Relaxed structures from a DFT study of the reaction TiCl2* → TiCl* + Cl* (further dissociation; following TiCl4 → TiCl3* + Cl* and then TiCl3* → TiCl2* + Cl*; the grafted Ti is bonded to four Ru of the surface) on bare Ru(0001)

They can include metastable forms and reference structures, such as a clean host or a free molecule. Learned potentials proposed many of the starting structures, and made any amorphous part.

A slab (Cl4Ru64Ti), relaxed in r2SCAN+rVV10 with the first 32 atoms held:
69
Lattice="10.788 0 0 -5.394 9.3427 0 0 0 22.5" pbc="T T F"
Ru 0 1.557 6
Ru 2.697 1.557 6
Ru 5.394 1.557 6
Ru 8.091 1.557 6
Ru -1.348 3.893 6
Ru 1.349 3.893 6
Ru 4.046 3.893 6
Ru 6.743 3.893 6
Ru -2.697 6.229 6
Ru 0 6.229 6
Ru 2.697 6.229 6
Ru 5.394 6.229 6
Ru -4.045 8.564 6
Ru -1.348 8.564 6
Ru 1.349 8.564 6
Ru 4.046 8.564 6
Ru 1.349 0.779 8.126
Ru 4.045 0.779 8.126
Ru 6.743 0.779 8.126
Ru 9.44 0.779 8.126
Ru 0 3.114 8.126
Ru 2.697 3.114 8.126
Ru 5.394 3.114 8.126
Ru 8.091 3.114 8.126
Ru -1.348 5.45 8.126
Ru 1.349 5.45 8.126
Ru 4.046 5.45 8.126
Ru 6.743 5.45 8.126
Ru -2.697 7.786 8.126
Ru 0 7.786 8.126
Ru 2.697 7.786 8.126
Ru 5.394 7.786 8.126
Ru 2.694 1.562 10.246
Ru -1.361 3.878 10.23
Ru 1.344 3.884 10.237
Ru -2.703 6.223 10.249
Ru -4.074 8.562 10.239
Ru 1.349 8.566 10.249
Ru 0.005 1.564 10.274
Ru 5.389 1.562 10.255
Ru 8.089 1.577 10.254
Ru 4.056 3.895 10.257
Ru 6.731 3.895 10.257
Ru -0.007 6.228 10.25
Ru 2.695 6.23 10.251
Ru 5.398 6.228 10.257
Ru -1.35 8.576 10.25
Ru 4.06 8.553 10.255
Ru 1.419 0.738 12.332
Ru 4.032 0.805 12.296
Ru 6.736 0.797 12.31
Ru 2.697 3.115 12.343
Ru 5.418 3.098 12.298
Ru 8.079 3.145 12.306
Ru -0.025 3.171 12.339
Ru -1.356 5.446 12.316
Ru 1.36 5.426 12.303
Ru 4.047 5.446 12.31
Ru 6.723 5.434 12.293
Ru -2.704 7.794 12.318
Ru -0.031 7.786 12.294
Ru 2.704 7.801 12.295
Ru 5.42 7.777 12.306
Ru 9.385 0.751 12.383
Ti 0.143 1.68 14.173
Cl 2.722 4.728 14.238
Cl -1.326 7.008 14.231
Cl 2.666 9.3 14.265
Cl 0.389 2.115 16.356

A slab (Cl4Ru64Ti), relaxed in r2SCAN+rVV10 with the first 32 atoms held:
69
Lattice="10.788 0 0 -5.394 9.3427 0 0 0 22.5" pbc="T T F"
Ru 0 1.557 6
Ru 2.697 1.557 6
Ru 5.394 1.557 6
Ru 8.091 1.557 6
Ru -1.348 3.893 6
Ru 1.349 3.893 6
Ru 4.046 3.893 6
Ru 6.743 3.893 6
Ru -2.697 6.229 6
Ru 0 6.229 6
Ru 2.697 6.229 6
Ru 5.394 6.229 6
Ru -4.045 8.564 6
Ru -1.348 8.564 6
Ru 1.349 8.564 6
Ru 4.046 8.564 6
Ru 1.349 0.779 8.126
Ru 4.045 0.779 8.126
Ru 6.743 0.779 8.126
Ru 9.44 0.779 8.126
Ru 0 3.114 8.126
Ru 2.697 3.114 8.126
Ru 5.394 3.114 8.126
Ru 8.091 3.114 8.126
Ru -1.348 5.45 8.126
Ru 1.349 5.45 8.126
Ru 4.046 5.45 8.126
Ru 6.743 5.45 8.126
Ru -2.697 7.786 8.126
Ru 0 7.786 8.126
Ru 2.697 7.786 8.126
Ru 5.394 7.786 8.126
Ru 2.686 1.568 10.246
Ru -1.368 3.876 10.236
Ru 1.35 3.881 10.245
Ru 4.051 3.897 10.238
Ru -2.703 6.228 10.248
Ru -0.001 6.225 10.248
Ru -4.074 8.559 10.238
Ru -1.355 8.569 10.247
Ru 0 1.56 10.269
Ru 5.394 1.561 10.259
Ru 8.09 1.576 10.255
Ru 6.737 3.888 10.262
Ru 2.697 6.232 10.259
Ru 5.387 6.23 10.261
Ru 1.351 8.568 10.251
Ru 4.058 8.556 10.255
Ru 1.413 0.739 12.33
Ru 4.024 0.776 12.281
Ru 6.744 0.784 12.304
Ru 5.385 3.115 12.323
Ru 8.093 3.143 12.307
Ru -0.005 3.196 12.329
Ru -1.352 5.444 12.316
Ru 1.333 5.437 12.281
Ru 4.041 5.448 12.321
Ru 6.742 5.453 12.283
Ru -2.708 7.791 12.316
Ru -0.027 7.775 12.291
Ru 2.699 7.791 12.305
Ru 5.416 7.778 12.307
Ru 9.392 0.757 12.398
Ru 2.682 3.11 12.362
Ti 0.191 1.677 14.175
Cl 4.069 3.913 14.248
Cl -1.323 7.018 14.235
Cl 2.648 9.311 14.26
Cl 0.438 1.848 16.394

A slab (Cl4Ru64Ti), relaxed in r2SCAN+rVV10 with the first 32 atoms held:
69
Lattice="10.788 0 0 -5.394 9.3427 0 0 0 22.5" pbc="T T F"
Ru 0 1.557 6
Ru 2.697 1.557 6
Ru 5.394 1.557 6
Ru 8.091 1.557 6
Ru -1.348 3.893 6
Ru 1.349 3.893 6
Ru 4.046 3.893 6
Ru 6.743 3.893 6
Ru -2.697 6.229 6
Ru 0 6.229 6
Ru 2.697 6.229 6
Ru 5.394 6.229 6
Ru -4.045 8.564 6
Ru -1.348 8.564 6
Ru 1.349 8.564 6
Ru 4.046 8.564 6
Ru 1.349 0.779 8.126
Ru 4.045 0.779 8.126
Ru 6.743 0.779 8.126
Ru 9.44 0.779 8.126
Ru 0 3.114 8.126
Ru 2.697 3.114 8.126
Ru 5.394 3.114 8.126
Ru 8.091 3.114 8.126
Ru -1.348 5.45 8.126
Ru 1.349 5.45 8.126
Ru 4.046 5.45 8.126
Ru 6.743 5.45 8.126
Ru -2.697 7.786 8.126
Ru 0 7.786 8.126
Ru 2.697 7.786 8.126
Ru 5.394 7.786 8.126
Ru 2.689 1.558 10.246
Ru 5.383 1.562 10.248
Ru -1.358 3.898 10.223
Ru 4.05 3.909 10.223
Ru 6.743 3.895 10.249
Ru -2.708 6.233 10.246
Ru -4.059 8.565 10.244
Ru -1.346 8.57 10.248
Ru 1.347 8.563 10.247
Ru 0.013 1.573 10.259
Ru 8.081 1.574 10.254
Ru 1.339 3.899 10.251
Ru 0.009 6.215 10.27
Ru 2.693 6.218 10.274
Ru 5.392 6.235 10.264
Ru 4.043 8.553 10.254
Ru 4.048 0.817 12.293
Ru 6.733 0.788 12.303
Ru 9.404 0.809 12.291
Ru -0.083 3.106 12.345
Ru 2.79 3.071 12.333
Ru 5.388 3.129 12.299
Ru 8.08 3.148 12.3
Ru 4.075 5.436 12.293
Ru 6.715 5.414 12.289
Ru -1.378 5.452 12.315
Ru -2.683 7.791 12.282
Ru -0.026 7.78 12.294
Ru 2.693 7.801 12.301
Ru 5.417 7.795 12.324
Ru 1.35 0.766 12.364
Ru 1.37 5.469 12.405
Ti 1.37 3.321 14.138
Cl -1.367 7.033 14.234
Cl 2.607 9.327 14.243
Cl -4.661 8.926 14.396
Cl 1.581 5.508 14.9

A slab (Cl4Ru64Ti), relaxed in r2SCAN+rVV10 with the first 32 atoms held:
69
Lattice="10.788 0 0 -5.394 9.3427 0 0 0 22.5" pbc="T T F"
Ru 0 1.557 6
Ru 2.697 1.557 6
Ru 5.394 1.557 6
Ru 8.091 1.557 6
Ru -1.348 3.893 6
Ru 1.348 3.893 6
Ru 4.045 3.893 6
Ru 6.743 3.893 6
Ru -2.697 6.228 6
Ru 0 6.228 6
Ru 2.697 6.228 6
Ru 5.394 6.228 6
Ru -4.045 8.564 6
Ru -1.348 8.564 6
Ru 1.348 8.564 6
Ru 4.045 8.564 6
Ru 1.348 0.779 8.126
Ru 4.045 0.779 8.126
Ru 6.743 0.779 8.126
Ru 9.44 0.779 8.126
Ru 0 3.114 8.126
Ru 2.697 3.114 8.126
Ru 5.394 3.114 8.126
Ru 8.091 3.114 8.126
Ru -1.348 5.45 8.126
Ru 1.348 5.45 8.126
Ru 4.045 5.45 8.126
Ru 6.743 5.45 8.126
Ru -2.697 7.786 8.126
Ru 0 7.786 8.126
Ru 2.697 7.786 8.126
Ru 5.394 7.786 8.126
Ru 2.69 1.549 10.25
Ru -1.368 3.899 10.211
Ru 4.055 3.906 10.207
Ru 6.746 3.89 10.245
Ru 0.014 1.563 10.259
Ru 5.38 1.555 10.268
Ru 8.085 1.575 10.257
Ru 1.344 3.907 10.257
Ru -2.698 6.241 10.253
Ru 0.01 6.21 10.256
Ru 2.684 6.215 10.269
Ru 5.396 6.251 10.257
Ru -4.056 8.562 10.263
Ru -1.354 8.578 10.25
Ru 1.353 8.564 10.257
Ru 4.049 8.557 10.251
Ru 4.045 0.806 12.303
Ru 6.749 0.776 12.305
Ru 9.414 0.783 12.304
Ru -0.078 3.116 12.338
Ru 2.749 3.094 12.323
Ru 5.382 3.125 12.311
Ru 8.122 3.125 12.294
Ru -1.345 5.447 12.316
Ru 1.362 5.444 12.346
Ru 4.049 5.442 12.31
Ru 6.72 5.439 12.297
Ru -2.688 7.789 12.299
Ru -0.018 7.762 12.3
Ru 2.689 7.782 12.312
Ru 5.397 7.794 12.293
Ru 1.352 0.765 12.384
Ti 1.363 3.056 14.151
Cl -1.363 7.036 14.245
Cl 2.683 9.331 14.249
Cl 5.465 4.681 14.258
Cl 1.363 0.84 14.915
